Relaxed structures from a DFT study of one Ne atom on free-standing monolayer 1H-MoS2 with one S vacancy in the upper face

They can include metastable forms, forms that only their symmetry keeps from distorting, and reference structures, such as a clean host or a free molecule. Many lattices were held, and may come from another functional. Learned potentials proposed many of the starting structures, and made any amorphous part.

A sheet (27 Mo, 1 Ne and 53 S atoms), relaxed in r2SCAN+rVV10:
81
Lattice="14.2902 8.2505 0 -14.2902 8.2505 0 0 0 17" pbc="T T F"
S -0.002 0.001 5.896
S -1.604 2.733 5.958
S 1.602 2.733 5.958
S -4.767 2.752 6.011
S 4.765 2.752 6.011
S -9.528 5.501 6
S -6.352 5.503 6.019
S -3.179 5.496 6.014
S -0.001 5.501 6
S 3.178 5.496 6.014
S 6.35 5.503 6.018
S 9.526 5.501 6
S -11.124 8.273 5.958
S -7.942 8.256 6.014
S -4.764 8.251 6.025
S -1.59 8.25 6.019
S 1.588 8.25 6.019
S 4.762 8.251 6.025
S 7.941 8.256 6.014
S 11.122 8.273 5.959
S -6.35 11 6.019
S -3.171 11.001 6.014
S -0.001 10.998 6.011
S 3.169 11.001 6.014
S 6.349 11 6.019
S -1.566 13.747 5.959
S 1.564 13.748 5.959
Mo -1.536 0.887 7.475
Mo 1.534 0.887 7.474
Mo -0.001 3.629 7.523
Mo -11.149 6.437 7.523
Mo 11.147 6.437 7.523
Mo -0.001 14.729 7.475
Mo -3.167 3.649 7.561
Mo 3.165 3.649 7.56
Mo -6.352 3.667 7.576
Mo 6.35 3.667 7.575
Mo -7.95 6.422 7.569
Mo -4.763 6.413 7.58
Mo -1.587 6.407 7.57
Mo 1.586 6.407 7.569
Mo 4.761 6.413 7.58
Mo 7.948 6.422 7.57
Mo -9.549 9.168 7.56
Mo -6.357 9.168 7.58
Mo -3.173 9.172 7.58
Mo -0.001 9.169 7.576
Mo 3.171 9.172 7.58
Mo 6.355 9.168 7.58
Mo 9.547 9.168 7.561
Mo -4.756 11.924 7.57
Mo -1.578 11.936 7.561
Mo 1.576 11.936 7.561
Mo 4.754 11.924 7.569
S -4.751 2.743 9.127
S -1.539 2.667 9.08
S 1.537 2.667 9.08
S 4.749 2.743 9.126
S -9.566 5.523 9.108
S -6.361 5.502 9.133
S -3.166 5.479 9.13
S -0.001 5.456 9.108
S 3.164 5.479 9.129
S 6.359 5.502 9.133
S 9.565 5.523 9.108
S -11.213 8.25 9.08
S -1.586 8.243 9.134
S 1.584 8.243 9.133
S 11.211 8.25 9.081
S -7.964 8.252 9.129
S -4.765 8.251 9.138
S 4.762 8.251 9.138
S 7.962 8.252 9.13
S -6.347 11.008 9.133
S -3.163 11.021 9.13
S -0.001 11.016 9.127
S 3.161 11.021 9.13
S 6.345 11.008 9.133
S -1.541 13.837 9.081
S 1.539 13.837 9.08
Ne 0.047 0.059 11.104

A sheet (27 Mo, 1 Ne and 53 S atoms), relaxed in r2SCAN+rVV10:
81
Lattice="14.2902 8.2505 0 -14.2902 8.2505 0 0 0 17" pbc="T T F"
Ne -0.115 2.106 5.43
S 0 0.001 8.326
S -1.605 2.734 8.389
S 1.604 2.734 8.388
S -4.767 2.753 8.443
S 4.767 2.753 8.442
S -9.526 5.501 8.431
S -3.179 5.497 8.446
S 0 5.502 8.43
S 3.179 5.497 8.445
S 9.526 5.501 8.431
S -11.122 8.273 8.388
S -7.941 8.256 8.445
S 7.941 8.256 8.445
S 11.122 8.273 8.388
S -3.171 11.001 8.445
S 0 10.998 8.442
S 3.171 11.001 8.445
S -1.565 13.747 8.389
S 1.565 13.747 8.389
S -6.351 5.503 8.451
S 6.351 5.503 8.451
S -4.764 8.251 8.457
S -1.59 8.251 8.45
S 1.589 8.251 8.45
S 4.764 8.251 8.456
S -6.35 11 8.451
S 6.35 11 8.451
Mo -1.535 0.888 9.904
Mo 1.535 0.888 9.904
Mo 0 14.729 9.905
Mo -3.166 3.65 9.992
Mo 0 3.63 9.952
Mo 3.166 3.649 9.991
Mo -6.351 3.667 10.008
Mo 6.35 3.667 10.007
Mo -11.147 6.436 9.953
Mo -7.949 6.422 10.001
Mo -4.762 6.413 10.012
Mo -1.586 6.407 10.001
Mo 1.586 6.407 10.001
Mo 4.761 6.413 10.011
Mo 7.949 6.422 10.001
Mo 11.147 6.436 9.953
Mo -9.547 9.169 9.991
Mo -6.356 9.169 10.012
Mo -3.173 9.172 10.012
Mo 0 9.169 10.007
Mo 3.172 9.172 10.011
Mo 6.356 9.169 10.012
Mo 9.547 9.169 9.991
Mo -4.755 11.924 10.001
Mo -1.577 11.936 9.991
Mo 1.577 11.936 9.991
Mo 4.755 11.924 10.001
S -1.538 2.667 11.51
S 1.538 2.667 11.51
S -9.566 5.523 11.539
S 0 5.456 11.539
S 9.566 5.524 11.539
S -11.212 8.25 11.509
S 11.212 8.25 11.509
S -1.541 13.836 11.51
S 1.54 13.836 11.51
S -4.75 2.743 11.558
S 4.749 2.743 11.558
S -6.36 5.502 11.566
S -3.164 5.479 11.562
S 3.164 5.479 11.561
S 6.36 5.502 11.565
S -1.585 8.243 11.565
S 1.585 8.243 11.565
S -7.964 8.253 11.561
S -4.764 8.251 11.57
S 4.763 8.251 11.57
S 7.964 8.253 11.561
S -6.346 11.008 11.565
S -3.162 11.022 11.561
S 0 11.017 11.558
S 3.162 11.022 11.561
S 6.345 11.008 11.566
